Relaxed structures from a DFT study of Ni(dmap) adsorbed on Ni/Si-terminated NiSi(010) (axes b < a < c)

They can include metastable forms and reference structures, such as a clean host or a free molecule. Learned potentials proposed many of the starting structures, and made any amorphous part.

A slab (C5H12NNi41OSi40), relaxed in rev-vdW-DF2 with the first 32 atoms held:
100
Lattice="11.2008 0 0 -5.6004 10.3126 0 0 0 25" pbc="T T F"
Ni 1.742 0.04 6
Ni 7.342 0.04 6
Si -0.473 0.931 6
Si 5.128 0.931 6
Ni 1.058 2.618 6
Ni 6.659 2.618 6
Si 3.273 3.509 6
Si 8.873 3.509 6
Ni 1.742 5.196 6
Ni 7.343 5.196 6
Si -0.473 6.087 6
Si 5.128 6.087 6
Ni 1.058 7.774 6
Ni 6.659 7.774 6
Si -2.328 8.666 6
Si 3.273 8.666 6
Si 2.328 1.647 7.682
Si 7.928 1.647 7.682
Ni -1.058 2.538 7.682
Ni 4.542 2.538 7.682
Si 0.473 4.225 7.682
Si 6.073 4.225 7.682
Ni -1.742 5.117 7.682
Ni 3.858 5.117 7.682
Si -3.273 6.803 7.682
Si 2.328 6.803 7.682
Ni -1.058 7.695 7.682
Ni 4.542 7.695 7.682
Si 0.473 9.382 7.682
Si 6.073 9.382 7.682
Ni -1.742 10.273 7.682
Ni 3.858 10.273 7.682
Ni 1.764 0.052 9.349
Si -0.429 0.923 9.312
Si 8.84 3.528 9.317
Si -0.462 6.11 9.34
Si 3.248 8.661 9.332
Ni 7.326 0.045 9.38
Si 5.106 0.949 9.377
Ni 1.08 2.631 9.363
Ni 6.635 2.627 9.362
Si 3.289 3.513 9.378
Ni 1.756 5.203 9.366
Ni 7.326 5.216 9.376
Si 5.118 6.075 9.378
Ni 1.055 7.791 9.357
Ni 6.651 7.783 9.354
Si -2.328 8.687 9.355
Ni -1.05 2.531 10.905
Si 8.012 1.663 10.967
Si 6.048 4.189 11.04
Si 0.414 4.26 10.997
Ni -1.749 5.144 10.979
Si -3.275 6.818 11.045
Si 2.338 6.808 11.041
Ni -1.082 7.72 11.018
Ni 4.521 7.699 11.016
Si 6.055 9.388 11.011
Ni 3.886 10.253 10.958
Si 2.3 1.611 11.073
Ni 4.493 2.522 11.121
Ni 3.862 5.111 11.102
Si 0.453 9.386 11.066
Ni -1.706 10.299 11.102
Ni 7.403 0.111 12.502
Ni 0.898 2.648 12.534
Ni 7.363 5.181 12.541
Ni 1.663 0.063 12.595
Ni 6.838 2.648 12.557
Ni 1.629 5.276 12.566
Ni 1.056 7.809 12.576
Ni 6.659 7.843 12.577
Si 10.704 0.865 12.683
Si 5.275 0.995 12.749
Si 2.962 3.487 12.651
Si 8.967 3.492 12.664
Si -0.495 6.107 12.695
Si 5.194 6.204 12.712
Si -2.432 8.66 12.657
Si 3.199 8.652 12.688
Ni 4.984 4.069 13.276
O 4.468 0.91 14.219
H 6.737 2.357 15.089
N 5.149 3.722 15.315
H 7.02 4.727 15.375
H 1.155 10.182 15.351
C 4.995 1.134 15.528
H 3.138 3.086 15.599
H 5.597 5.774 15.625
C 5.805 2.425 15.678
H 3.416 4.835 15.773
C 6.032 4.793 15.851
H -0.326 9.332 15.857
C 3.832 3.842 15.986
C 0.248 10.262 15.973
H 4.106 1.189 16.181
H 6.087 2.484 16.749
H 6.139 4.678 16.946
H 6.148 0.05 17.027
H 3.947 3.717 17.08

A slab (C5H12NNi41OSi40), relaxed in rev-vdW-DF2 with the first 32 atoms held:
100
Lattice="11.2008 0 0 -5.6004 10.3126 0 0 0 25" pbc="T T F"
Ni 1.742 0.04 6
Ni 7.342 0.04 6
Si -0.473 0.931 6
Si 5.128 0.931 6
Ni 1.058 2.618 6
Ni 6.659 2.618 6
Si 3.273 3.509 6
Si 8.873 3.509 6
Ni 1.742 5.196 6
Ni 7.343 5.196 6
Si -0.473 6.087 6
Si 5.128 6.087 6
Ni 1.058 7.774 6
Ni 6.659 7.774 6
Si -2.328 8.666 6
Si 3.273 8.666 6
Si 2.328 1.647 7.682
Si 7.928 1.647 7.682
Ni -1.058 2.538 7.682
Ni 4.542 2.538 7.682
Si 0.473 4.225 7.682
Si 6.073 4.225 7.682
Ni -1.742 5.117 7.682
Ni 3.858 5.117 7.682
Si -3.273 6.803 7.682
Si 2.328 6.803 7.682
Ni -1.058 7.695 7.682
Ni 4.542 7.695 7.682
Si 0.473 9.382 7.682
Si 6.073 9.382 7.682
Ni -1.742 10.273 7.682
Ni 3.858 10.273 7.682
Ni 1.765 0.052 9.35
Si -0.427 0.923 9.31
Si 8.84 3.53 9.316
Si -0.463 6.109 9.342
Si 3.248 8.659 9.332
Ni 7.326 0.045 9.379
Si 5.106 0.95 9.377
Ni 1.081 2.632 9.362
Ni 6.635 2.628 9.363
Si 3.289 3.514 9.379
Ni 1.755 5.203 9.367
Ni 7.326 5.216 9.377
Si 5.117 6.075 9.379
Ni 1.054 7.791 9.356
Ni 6.651 7.782 9.354
Si -2.327 8.686 9.356
Ni -1.05 2.53 10.9
Si 8.011 1.664 10.965
Si 6.051 4.186 11.043
Si 0.413 4.257 10.996
Ni -1.748 5.142 10.984
Si -3.273 6.818 11.046
Si 2.337 6.81 11.043
Ni -1.079 7.72 11.019
Ni 4.521 7.7 11.02
Si 6.055 9.389 11.01
Ni 3.887 10.253 10.95
Si 2.299 1.611 11.073
Ni 4.491 2.526 11.124
Ni 3.86 5.112 11.1
Si 0.458 9.385 11.067
Ni -1.706 10.3 11.1
Ni 7.415 0.112 12.5
Ni 0.894 2.645 12.534
Ni 7.369 5.179 12.544
Ni 1.661 0.065 12.595
Ni 6.833 2.643 12.56
Ni 1.629 5.273 12.562
Ni 1.06 7.811 12.581
Ni 6.664 7.846 12.579
Si 10.697 0.862 12.683
Si 5.277 0.983 12.737
Si 2.958 3.483 12.653
Si 8.963 3.477 12.661
Si -0.491 6.109 12.694
Si 5.221 6.191 12.69
Si -2.429 8.667 12.655
Si 3.203 8.655 12.693
Ni 4.977 4.064 13.285
O 4.535 0.827 14.234
H 6.241 1.512 15.21
N 4.968 3.887 15.336
C 5.173 1.31 15.426
H 7.043 3.415 15.473
H 3.048 4.79 15.498
H 6.66 5.149 15.498
H 4.421 5.929 15.544
H 3.408 2.5 15.655
C 4.478 2.588 15.899
C 6.335 4.161 15.852
C 4.068 4.945 15.874
H -0.071 9.603 16.082
C 5.075 0.21 16.475
H 4.02 0 16.71
H 4.575 2.662 17.001
H 6.328 4.146 16.958
H 4.065 4.908 16.98
H 5.598 0.498 17.399

A slab (C5H12NNi41OSi40), relaxed in rev-vdW-DF2 with the first 32 atoms held:
100
Lattice="11.2008 0 0 -5.6004 10.3126 0 0 0 25" pbc="T T F"
Ni 1.742 0.04 6
Ni 7.342 0.04 6
Si -0.473 0.931 6
Si 5.128 0.931 6
Ni 1.058 2.618 6
Ni 6.659 2.618 6
Si 3.273 3.509 6
Si 8.873 3.509 6
Ni 1.742 5.196 6
Ni 7.343 5.196 6
Si -0.473 6.087 6
Si 5.128 6.087 6
Ni 1.058 7.774 6
Ni 6.659 7.774 6
Si -2.328 8.666 6
Si 3.273 8.666 6
Si 2.328 1.647 7.682
Si 7.928 1.647 7.682
Ni -1.058 2.538 7.682
Ni 4.542 2.538 7.682
Si 0.473 4.225 7.682
Si 6.073 4.225 7.682
Ni -1.742 5.117 7.682
Ni 3.858 5.117 7.682
Si -3.273 6.803 7.682
Si 2.328 6.803 7.682
Ni -1.058 7.695 7.682
Ni 4.542 7.695 7.682
Si 0.473 9.382 7.682
Si 6.073 9.382 7.682
Ni -1.742 10.273 7.682
Ni 3.858 10.273 7.682
Si 5.142 0.959 9.335
Ni 1.05 2.625 9.348
Si 8.847 3.498 9.33
Si -0.419 6.077 9.302
Si -2.372 8.687 9.306
Ni 7.361 0.045 9.366
Ni 1.72 0.061 9.376
Si -0.484 0.917 9.375
Ni 6.655 2.638 9.356
Si 3.277 3.54 9.36
Ni 1.767 5.21 9.353
Ni 7.323 5.2 9.379
Si 5.093 6.106 9.395
Ni 1.088 7.789 9.363
Ni 6.628 7.781 9.361
Si 3.301 8.664 9.389
Ni -1.71 5.091 10.933
Ni -1.049 7.69 10.87
Si 2.321 1.667 11.04
Si 7.935 1.653 11.041
Ni -1.079 2.531 11.019
Ni 4.518 2.572 11.017
Si 0.448 4.221 11.001
Si -3.179 6.823 10.95
Si 6.048 9.338 11.046
Si 0.403 9.426 10.986
Ni -1.754 10.308 10.961
Si 6.062 4.233 11.071
Si 2.298 6.768 11.08
Ni 3.86 10.27 11.101
Ni 3.906 5.149 11.153
Ni 4.491 7.664 11.161
Ni 1.778 0.024 12.543
Ni 7.449 5.264 12.479
Ni 0.868 7.811 12.521
Ni 6.872 7.816 12.548
Ni 7.199 0.137 12.566
Ni 1.054 2.683 12.58
Ni 6.658 2.655 12.579
Ni 1.648 5.214 12.58
Si 2.932 8.681 12.621
Si -0.377 1.016 12.706
Si 5.075 0.962 12.701
Si 3.159 3.499 12.655
Si 8.814 3.481 12.694
Si -0.514 6.013 12.67
Si -2.193 8.651 12.652
Si 5.352 6.138 12.804
Ni 4.961 9.193 13.277
H 2.994 6.695 14.257
O 4.928 5.981 14.422
C 3.756 6.498 15.043
H 6.602 7.441 15.29
N 4.973 8.815 15.3
H 2.909 4.55 15.447
H -4.139 9.169 15.379
H 9.281 0.155 15.649
H -0.173 0.531 15.721
C 6.345 8.414 15.724
C 3.993 7.81 15.819
H 3.014 8.31 15.88
C 3.193 5.456 15.999
C 4.661 10.103 15.981
H 2.297 5.841 16.512
H 3.95 5.189 16.752
H 6.381 8.343 16.828
H 4.306 7.566 16.854
H 4.653 9.956 17.078

A slab (C5H12NNi41OSi40), relaxed in rev-vdW-DF2 with the first 32 atoms held:
100
Lattice="11.2008 0 0 -5.6004 10.3126 0 0 0 25" pbc="T T F"
Ni 1.742 0.04 6
Ni 7.342 0.04 6
Si -0.473 0.931 6
Si 5.128 0.931 6
Ni 1.058 2.618 6
Ni 6.659 2.618 6
Si 3.273 3.509 6
Si 8.873 3.509 6
Ni 1.742 5.196 6
Ni 7.343 5.196 6
Si -0.473 6.087 6
Si 5.128 6.087 6
Ni 1.058 7.774 6
Ni 6.659 7.774 6
Si -2.328 8.666 6
Si 3.273 8.666 6
Si 2.328 1.647 7.682
Si 7.928 1.647 7.682
Ni -1.058 2.538 7.682
Ni 4.542 2.538 7.682
Si 0.473 4.225 7.682
Si 6.073 4.225 7.682
Ni -1.742 5.117 7.682
Ni 3.858 5.117 7.682
Si -3.273 6.803 7.682
Si 2.328 6.803 7.682
Ni -1.058 7.695 7.682
Ni 4.542 7.695 7.682
Si 0.473 9.382 7.682
Si 6.073 9.382 7.682
Ni -1.742 10.273 7.682
Ni 3.858 10.273 7.682
Ni 1.755 0.034 9.338
Ni 7.351 0.046 9.346
Si -0.441 0.939 9.315
Si 5.147 0.941 9.325
Ni 1.053 2.631 9.339
Ni 6.652 2.64 9.329
Si 3.265 3.534 9.351
Si 8.868 3.529 9.353
Ni 1.734 5.206 9.386
Ni 7.352 5.214 9.38
Si -0.486 6.105 9.376
Si 5.134 6.113 9.367
Ni 1.055 7.789 9.38
Ni 6.672 7.783 9.384
Si -2.307 8.651 9.381
Si 3.283 8.653 9.372
Si 2.319 1.631 11.006
Si 7.912 1.661 11.005
Ni -1.096 2.505 11.009
Ni 4.521 2.532 10.994
Si 0.414 4.185 11.017
Si 6.071 4.195 11.036
Si 2.41 6.81 10.99
Si 0.442 9.42 11.03
Si 6.064 9.41 11.031
Ni -1.733 10.298 10.983
Ni 3.873 10.307 10.957
Ni -1.716 5.112 11.094
Ni 3.921 5.101 11.05
Si -3.227 6.818 11.066
Ni -1.05 7.702 11.128
Ni 4.548 7.709 11.11
Ni 1.769 5.188 12.425
Ni 1.027 2.615 12.55
Ni 7.394 5.192 12.539
Ni 1.164 7.853 12.493
Ni 1.721 0.103 12.587
Ni 7.283 0.137 12.566
Ni 6.64 2.629 12.587
Si 3.161 3.413 12.639
Ni 6.717 7.873 12.581
Si -0.457 0.875 12.729
Si 5.112 0.925 12.72
Si 8.79 3.423 12.678
Si -0.333 6.082 12.686
Si 5.363 6.065 12.684
Si -2.358 8.746 12.71
Si 3.309 8.945 12.759
Ni 3.379 6.807 13.305
O -0.652 6.015 14.343
H 0.67 7.626 14.57
H 1.428 4.921 14.978
C 0.285 6.753 15.161
H 3.734 4.491 15.291
N 2.865 6.43 15.297
C 1.492 5.864 15.543
H 4.853 5.819 15.717
H 2.338 8.454 15.697
C 3.831 5.438 15.84
H 4.056 8.056 15.936
H -1.306 7.934 16.009
C 3.03 7.688 16.067
C -0.487 7.287 16.354
H 1.433 5.617 16.622
H 3.629 5.259 16.913
H -0.919 6.451 16.925
H 0.168 7.868 17.019
H 2.839 7.503 17.141

A slab (C5H12NNi41OSi40), relaxed in rev-vdW-DF2 with the first 32 atoms held:
100
Lattice="11.2008 0 0 -5.6004 10.3126 0 0 0 25" pbc="T T F"
Ni 1.742 0.04 6
Ni 7.342 0.04 6
Si -0.473 0.931 6
Si 5.128 0.931 6
Ni 1.058 2.618 6
Ni 6.659 2.618 6
Si 3.273 3.509 6
Si 8.873 3.509 6
Ni 1.742 5.196 6
Ni 7.343 5.196 6
Si -0.473 6.087 6
Si 5.128 6.087 6
Ni 1.058 7.774 6
Ni 6.659 7.774 6
Si -2.328 8.666 6
Si 3.273 8.666 6
Si 2.328 1.647 7.682
Si 7.928 1.647 7.682
Ni -1.058 2.538 7.682
Ni 4.542 2.538 7.682
Si 0.473 4.225 7.682
Si 6.073 4.225 7.682
Ni -1.742 5.117 7.682
Ni 3.858 5.117 7.682
Si -3.273 6.803 7.682
Si 2.328 6.803 7.682
Ni -1.058 7.695 7.682
Ni 4.542 7.695 7.682
Si 0.473 9.382 7.682
Si 6.073 9.382 7.682
Ni -1.742 10.273 7.682
Ni 3.858 10.273 7.682
Ni 1.747 0.062 9.339
Si 8.855 3.495 9.349
Si -0.465 6.093 9.345
Si -2.342 8.689 9.334
Si 3.259 8.693 9.327
Ni 7.352 0.059 9.36
Si -0.481 0.926 9.363
Si 5.128 0.964 9.352
Ni 1.058 2.622 9.365
Ni 6.655 2.629 9.367
Si 3.289 3.517 9.379
Ni 1.745 5.191 9.371
Ni 7.332 5.196 9.397
Si 5.139 6.071 9.365
Ni 1.062 7.791 9.361
Ni 6.654 7.788 9.356
Si 2.319 1.626 11.043
Ni -1.095 2.502 11.027
Si 0.388 4.219 11.004
Ni -1.768 5.107 11.002
Si -3.215 6.824 11.009
Si 2.344 6.801 11.01
Ni -1.063 7.721 10.96
Ni 4.533 7.73 10.972
Si 0.457 9.418 11.015
Si 6.085 9.406 11.027
Ni -1.711 10.303 11.019
Si 7.933 1.617 11.062
Ni 4.516 2.529 11.096
Si 6.077 4.168 11.08
Ni 3.876 5.143 11.069
Ni 3.899 10.251 11.097
Ni 0.976 2.65 12.544
Ni 1.623 5.268 12.517
Ni 0.996 7.798 12.502
Ni 6.816 7.889 12.527
Ni 7.37 0.012 12.612
Ni 1.77 0.065 12.596
Si 3.02 3.522 12.597
Ni 7.339 5.253 12.572
Si -0.385 0.876 12.736
Si 5.247 0.854 12.728
Ni 6.716 2.598 12.666
Si 8.817 3.496 12.692
Si -0.506 6.096 12.679
Si 5.167 6.394 12.701
Si 3.154 8.517 12.687
Si -2.248 8.691 12.725
Ni 4.983 4.279 13.256
O 4.131 7.381 13.897
H 2.732 5.365 15.04
N 4.669 4.567 15.28
C 4 7.088 15.329
H 3.155 3.083 15.442
H 6.434 5.747 15.492
H 1.936 7.739 15.533
H 4.828 2.475 15.578
C 3.653 5.622 15.592
H 3.144 9.041 15.693
H 6.64 4.012 15.776
H 4.981 7.34 15.765
C 4.152 3.295 15.852
C 5.966 4.862 15.938
C 2.932 7.988 15.929
H 3.429 5.555 16.676
H 4.085 3.375 16.954
H 5.817 5.018 17.025
H 2.922 7.875 17.022
